Relaxed structures: Pnma GeSe(100) on Pnma MgB4(001)

3 cells of GeSe(100) on 2 of MgB4(001), with [001] along [010]; the film is strained by −3.7% and −4.2% in the plane and +1.4% along its normal. The learned potential PET-MAD placed the film on the substrate, for up to three pairs of terminations. DFT then relaxed up to 6 Å on each side of the interface, with the rest of the substrate held and the rest of the film rigid, and the same atoms of each slab alone.

The interface (96 B, 30 Ge, 24 Mg and 30 Se atoms), relaxed in r2SCAN+rVV10:
180
Lattice="4.3772 0 0 0 10.9347 0 0 0 61.44" pbc="T T F"
Mg 1.083 5.264 6.69
Mg 1.083 10.732 6.69
B 3.279 1.112 6.769
B 3.279 6.579 6.769
B 3.281 2.817 6.98
B 3.281 8.285 6.98
B 0.272 1.961 7.349
B 1.909 1.961 7.347
B 0.272 7.429 7.349
B 1.909 7.428 7.347
B 2.429 3.457 8.3
B 4.131 3.457 8.3
B 2.429 8.924 8.3
B 4.131 8.925 8.3
Mg 3.282 0.227 8.871
Mg 3.282 5.694 8.871
B 1.091 2.44 8.96
B 1.091 4.262 8.957
B 1.091 7.908 8.96
B 1.091 9.729 8.957
B 1.091 1.515 10.411
B 1.092 5.162 10.449
B 1.091 6.982 10.411
B 1.092 10.629 10.449
Mg 3.286 2.982 10.527
Mg 3.286 8.45 10.527
B 2.442 0.724 11.08
B 4.119 0.723 11.08
B 2.442 6.191 11.08
B 4.119 6.191 11.08
B 0.254 4.737 12.012
B 1.934 4.737 12.012
B 0.254 10.205 12.012
B 1.934 10.205 12.012
B 3.283 0.286 12.64
Mg 1.094 2.49 12.574
B 3.283 5.753 12.64
Mg 1.094 7.958 12.574
B 3.283 3.94 12.674
B 3.283 9.408 12.674
B 3.283 1.206 14.118
B 3.283 6.674 14.118
B 3.283 3.02 14.152
Mg 1.094 5.224 14.219
B 3.283 8.487 14.152
Mg 1.094 10.691 14.219
B 0.254 2.004 14.781
B 1.934 2.004 14.781
B 0.254 7.471 14.781
B 1.934 7.471 14.781
B 2.443 3.464 15.708
B 4.123 3.464 15.708
B 2.443 8.931 15.708
B 4.123 8.931 15.708
Mg 3.283 0.244 16.27
B 1.094 2.448 16.337
Mg 3.283 5.711 16.27
B 1.094 7.915 16.337
B 1.094 4.261 16.371
B 1.094 9.728 16.371
B 1.094 1.527 17.815
B 1.094 5.182 17.849
B 1.094 6.995 17.815
B 1.094 10.649 17.849
Mg 3.283 2.977 17.915
Mg 3.283 8.445 17.915
B 2.443 0.73 18.477
B 4.123 0.73 18.477
B 2.443 6.198 18.477
B 4.123 6.198 18.477
B 0.254 4.737 19.405
B 1.934 4.737 19.405
B 0.254 10.205 19.405
B 1.934 10.205 19.405
B 3.283 0.286 20.033
Mg 1.094 2.49 19.967
B 3.283 5.753 20.033
Mg 1.094 7.958 19.967
B 3.283 3.94 20.067
B 3.283 9.408 20.067
B 3.283 1.206 21.511
B 3.283 3.02 21.545
B 3.283 6.674 21.511
B 3.283 8.487 21.545
Mg 1.094 5.224 21.612
Mg 1.094 10.691 21.612
B 0.254 2.004 22.174
B 1.934 2.004 22.174
B 0.254 7.471 22.174
B 1.934 7.471 22.174
B 2.448 3.439 23.131
B 4.126 3.435 23.12
B 2.443 8.943 23.087
B 4.123 8.951 23.089
Mg 3.274 5.667 23.635
Mg 3.287 0.277 23.718
B 1.084 7.927 23.702
B 1.11 2.429 23.766
B 1.091 4.241 23.77
B 1.102 9.746 23.768
B 1.049 6.996 25.131
B 1.054 5.157 25.232
Mg 3.261 8.394 25.247
B 1.144 1.542 25.308
B 1.14 10.673 25.265
Mg 3.408 3.018 25.416
B 2.386 6.211 25.789
B 4.081 6.206 25.785
B 2.497 0.7 25.973
B 4.18 0.699 25.978
B 0.325 10.112 26.806
B 1.976 10.086 26.827
B 0.218 4.876 26.867
B 1.853 4.903 26.879
B 3.223 5.951 27.316
Mg 1.041 7.854 27.344
B 3.323 0.074 27.449
B 3.368 9.24 27.354
Mg 1.27 2.594 27.478
B 3.21 4.186 27.57
Ge 3.194 7.513 28.883
Ge 3.476 0.276 29.631
Ge 3.602 4.258 29.651
Se 0.759 6.176 29.852
Se 0.695 2.337 29.973
Se 1.014 9.77 30.044
Se 2.872 4.328 32.052
Se 3.01 0.682 32.195
Se 2.985 7.973 32.357
Ge 1.224 6.289 32.505
Ge 1.307 2.458 32.621
Ge 1.299 9.768 32.575
Ge 0.176 0.66 35.261
Ge 0.176 4.305 35.261
Ge 0.176 7.95 35.261
Se 2.836 2.477 35.523
Se 2.836 6.122 35.523
Se 2.836 9.766 35.523
Se 0.646 0.65 37.802
Se 0.646 4.295 37.802
Se 0.646 7.94 37.802
Ge 2.361 2.477 38.065
Ge 2.361 6.122 38.065
Ge 2.361 9.767 38.065
Ge 3.298 0.632 40.791
Ge 3.298 4.277 40.791
Ge 3.298 7.921 40.791
Se 0.637 2.46 41.053
Se 0.637 6.105 41.053
Se 0.637 9.75 41.053
Se 2.827 0.641 43.33
Se 2.827 4.286 43.33
Se 2.827 7.931 43.33
Ge 1.11 2.458 43.592
Ge 1.11 6.102 43.592
Ge 1.11 9.747 43.592
Ge 0.176 0.66 46.32
Ge 0.176 4.305 46.32
Ge 0.176 7.95 46.32
Se 2.836 2.477 46.581
Se 2.836 6.122 46.581
Se 2.836 9.766 46.581
Se 0.646 0.65 48.86
Se 0.646 4.295 48.86
Se 0.646 7.94 48.86
Ge 2.361 2.477 49.123
Ge 2.361 6.122 49.123
Ge 2.361 9.767 49.123
Ge 3.318 0.644 51.997
Ge 3.318 4.289 51.997
Ge 3.318 7.934 51.997
Se 0.673 2.468 52.185
Se 0.673 6.113 52.185
Se 0.673 9.758 52.185
Se 2.852 0.644 54.51
Se 2.852 4.288 54.51
Se 2.852 7.933 54.51
Ge 1.118 2.465 54.699
Ge 1.118 6.11 54.699
Ge 1.118 9.755 54.699

The strained slab of Pnma GeSe(100) alone (30 Ge and 30 Se atoms), relaxed in r2SCAN+rVV10:
60
Lattice="4.3772 0 0 0 10.9347 0 0 0 38.4" pbc="T T F"
Ge 3.341 0.773 6.731
Ge 3.341 4.419 6.73
Ge 3.341 8.064 6.731
Se 0.697 2.596 6.904
Se 0.697 6.241 6.902
Se 0.698 9.886 6.904
Se 2.894 0.77 9.231
Se 2.893 4.414 9.23
Se 2.894 8.059 9.231
Ge 1.159 2.593 9.422
Ge 1.159 6.238 9.42
Ge 1.16 9.883 9.422
Ge 0.216 0.669 12.281
Ge 0.216 4.314 12.281
Ge 0.216 7.959 12.281
Se 2.875 2.485 12.543
Se 2.875 6.13 12.543
Se 2.875 9.775 12.543
Se 0.685 0.659 14.822
Se 0.685 4.304 14.822
Se 0.685 7.949 14.822
Ge 2.401 2.486 15.085
Ge 2.401 6.131 15.085
Ge 2.401 9.776 15.085
Ge 3.337 0.64 17.811
Ge 3.337 4.285 17.811
Ge 3.337 7.93 17.811
Se 0.677 2.469 18.073
Se 0.677 6.113 18.073
Se 0.677 9.758 18.073
Se 2.866 0.65 20.35
Se 2.866 4.295 20.35
Se 2.866 7.94 20.35
Ge 1.15 2.466 20.611
Ge 1.15 6.111 20.611
Ge 1.15 9.756 20.611
Ge 0.216 0.669 23.339
Ge 0.216 4.314 23.339
Ge 0.216 7.959 23.339
Se 2.875 2.485 23.601
Se 2.875 6.13 23.601
Se 2.875 9.775 23.601
Se 0.685 0.659 25.88
Se 0.685 4.304 25.88
Se 0.685 7.949 25.88
Ge 2.401 2.486 26.143
Ge 2.401 6.131 26.143
Ge 2.401 9.776 26.143
Ge 3.357 0.653 29.017
Ge 3.357 4.298 29.017
Ge 3.357 7.943 29.017
Se 0.712 2.477 29.205
Se 0.712 6.122 29.205
Se 0.712 9.766 29.205
Se 2.891 0.652 31.53
Se 2.891 4.297 31.53
Se 2.891 7.942 31.53
Ge 1.157 2.474 31.719
Ge 1.157 6.119 31.719
Ge 1.157 9.764 31.719

The interface (96 B, 30 Ge, 24 Mg and 30 Se atoms), relaxed in r2SCAN+rVV10:
180
Lattice="4.3772 0 0 0 10.9347 0 0 0 61.44" pbc="T T F"
B 2.485 3.407 6.585
B 4.073 3.407 6.578
B 2.485 8.875 6.585
B 4.073 8.874 6.578
Mg 3.288 0.262 6.866
Mg 3.288 5.729 6.866
B 1.09 4.269 7.042
B 1.09 9.736 7.042
B 1.089 2.529 7.116
B 1.089 7.996 7.116
B 1.09 1.495 8.475
B 1.091 5.174 8.535
B 1.09 6.962 8.475
B 1.091 10.641 8.535
Mg 3.295 2.933 8.72
Mg 3.295 8.401 8.72
B 2.442 0.696 9.165
B 4.118 0.695 9.166
B 2.442 6.164 9.165
B 4.118 6.163 9.166
B 0.257 4.727 10.107
B 1.931 4.728 10.107
B 0.257 10.194 10.107
B 1.931 10.195 10.107
B 3.281 0.293 10.741
Mg 1.101 2.452 10.656
B 3.281 5.76 10.741
Mg 1.101 7.92 10.656
B 3.282 3.953 10.799
B 3.282 9.42 10.799
B 3.283 1.206 12.227
B 3.283 6.674 12.227
B 3.283 3.02 12.262
Mg 1.094 5.224 12.328
B 3.283 8.487 12.262
Mg 1.094 10.691 12.328
B 0.254 2.004 12.89
B 1.934 2.004 12.89
B 0.254 7.471 12.89
B 1.934 7.471 12.89
B 2.443 3.464 13.818
B 4.123 3.464 13.818
B 2.443 8.931 13.818
B 4.123 8.931 13.818
Mg 3.283 0.244 14.38
B 1.094 2.448 14.446
Mg 3.283 5.711 14.38
B 1.094 7.915 14.446
B 1.094 4.261 14.48
B 1.094 9.728 14.48
B 1.094 1.527 15.924
B 1.094 6.995 15.924
Mg 3.283 2.977 16.024
B 1.094 5.182 15.958
Mg 3.283 8.445 16.024
B 1.094 10.649 15.958
B 2.443 0.73 16.587
B 4.123 0.73 16.587
B 2.443 6.198 16.587
B 4.123 6.198 16.587
B 0.254 4.737 17.514
B 1.934 4.737 17.514
B 0.254 10.205 17.514
B 1.934 10.205 17.514
B 3.283 0.286 18.142
Mg 1.094 2.49 18.076
B 3.283 5.753 18.142
Mg 1.094 7.958 18.076
B 3.283 3.94 18.177
B 3.283 9.408 18.177
B 3.283 1.206 19.62
B 3.283 6.674 19.62
B 3.283 3.02 19.655
Mg 1.094 5.224 19.721
B 3.283 8.487 19.655
Mg 1.094 10.691 19.721
B 0.254 2.004 20.283
B 1.934 2.004 20.283
B 0.254 7.471 20.283
B 1.934 7.471 20.283
B 2.443 3.464 21.211
B 4.123 3.464 21.211
B 2.443 8.931 21.211
B 4.123 8.931 21.211
Mg 3.283 0.244 21.773
B 1.094 2.448 21.839
Mg 3.283 5.711 21.773
B 1.094 7.915 21.839
B 1.094 4.261 21.873
B 1.094 9.728 21.873
B 1.098 1.558 23.308
B 1.075 6.96 23.326
B 1.105 10.686 23.321
Mg 3.341 3.01 23.436
B 1.077 5.147 23.384
Mg 3.367 8.413 23.402
B 2.45 0.765 23.956
B 4.136 0.757 23.954
B 2.425 6.154 24.009
B 4.101 6.151 24.006
B 0.267 10.227 24.848
B 1.927 10.266 24.888
B 0.231 4.729 24.994
B 1.899 4.725 25
Mg 1.229 8.018 25.391
B 3.305 0.278 25.479
Mg 1.218 2.459 25.509
B 3.28 9.451 25.479
B 3.249 3.905 25.633
B 3.245 5.725 25.593
B 3.268 8.538 26.909
B 3.373 1.104 26.971
B 3.435 2.863 27.041
B 3.25 6.756 26.989
Mg 0.619 10.219 27.341
Mg 0.881 5.486 27.404
B 0.196 7.698 27.47
B 0.355 1.804 27.582
B 1.917 7.711 27.62
B 2.022 1.782 27.77
Ge 2.63 3.873 28.706
Ge 2.676 1.04 29.726
Ge 2.45 7.784 29.691
Se 4.047 9.936 29.923
Se 4.248 6.224 30.114
Se 4.226 2.81 30.258
Se 1.875 0.919 32.128
Se 1.921 8.193 32.181
Se 1.925 4.542 32.371
Ge 0.204 10.007 32.478
Ge 0.234 6.328 32.652
Ge 0.275 2.831 32.895
Ge 3.544 0.848 35.334
Ge 3.544 4.493 35.334
Ge 3.544 8.138 35.334
Se 1.826 2.664 35.596
Se 1.826 6.31 35.596
Se 1.826 9.954 35.596
Se 4.013 0.838 37.874
Se 4.013 4.483 37.874
Se 4.013 8.128 37.874
Ge 1.352 2.665 38.138
Ge 1.352 6.31 38.138
Ge 1.352 9.955 38.138
Ge 2.289 0.82 40.864
Ge 2.289 4.465 40.864
Ge 2.289 8.109 40.864
Se 4.005 2.648 41.126
Se 4.005 6.293 41.126
Se 4.005 9.938 41.126
Se 1.817 0.829 43.403
Se 1.817 4.474 43.403
Se 1.817 8.119 43.403
Ge 0.101 2.645 43.664
Ge 0.101 6.29 43.664
Ge 0.101 9.935 43.664
Ge 3.544 0.848 46.392
Ge 3.544 4.493 46.392
Ge 3.544 8.138 46.392
Se 1.826 2.664 46.654
Se 1.826 6.31 46.654
Se 1.826 9.954 46.654
Se 4.013 0.838 48.933
Se 4.013 4.483 48.933
Se 4.013 8.128 48.933
Ge 1.352 2.665 49.196
Ge 1.352 6.31 49.196
Ge 1.352 9.955 49.196
Ge 2.308 0.833 52.07
Ge 2.308 4.477 52.07
Ge 2.308 8.122 52.07
Se 4.041 2.656 52.258
Se 4.041 6.301 52.258
Se 4.041 9.946 52.258
Se 1.842 0.832 54.583
Se 1.842 4.476 54.583
Se 1.842 8.121 54.583
Ge 0.108 2.653 54.771
Ge 0.108 6.298 54.771
Ge 0.108 9.943 54.771
